InVSe3 (P3m1)

This crystal was built from InVTe3 (P3m1; itself a randomly generated crystal) by replacing Te by Se.

How was it computed?
The geometry is from PBE+D3(BJ) (VASP, 500 eV cutoff) under symmetry constraints. Single-point runs followed with r2SCAN (VASP).

Computing times, on virtual CPUs of a shared server
Method | k-points | One run
PBE+D3(BJ) (VASP) | 13×13×5 | 3.4 min on 2 CPUs
r2SCAN (VASP) | 13×13×5 | 6.5 min on 6 CPUs
One run is the wall time to compute the 5-atom cell from scratch, at fixed geometry with those k-points, plus any analysis of its bands, orbitals and charges, which differs between methods.

A machine-learned potential finds that this structure, once disturbed, distorts and gains at least 6 meV per atom. The density of states is a broadened average over interpolated bands, and can be 20% or more from the value at the Fermi level itself. Bulk InVSe3 was computed with parallel spins. At its relaxed geometry under PBE+D3(BJ), the lower of two antiparallel starts ends within 15 meV per magnetic atom, so the true order is left open.

Where are the atoms?
{"space_group": "P3m1 (No. 156)", "abc_angstrom": [3.854, 3.854, 9.368], "angles": [90, 90, 120], "sites": [["V", "1b", 0.3333, 0.6667, 0.1722], ["In", "1a", 0, 0, 0.5937], ["Se", "1c", 0.6667, 0.3333, 0.0437], ["Se", "1a", 0, 0, 0.32], ["Se", "1b", 0.3333, 0.6667, 0.738]]}

What does the calculation predict?
Property | PBE+D3(BJ) | r2SCAN
Formation energy (eV/atom) | −0.487 | n/a
Spin moment per atom (μB) | 0.40 | 0.40
Volume per atom (Å³) | 24.11 | n/a
Density of states at E_F (states/eV per atom) | 0.62 | 0.52

It has no band gap in PBE+D3(BJ), and the states at the Fermi level are mainly V d.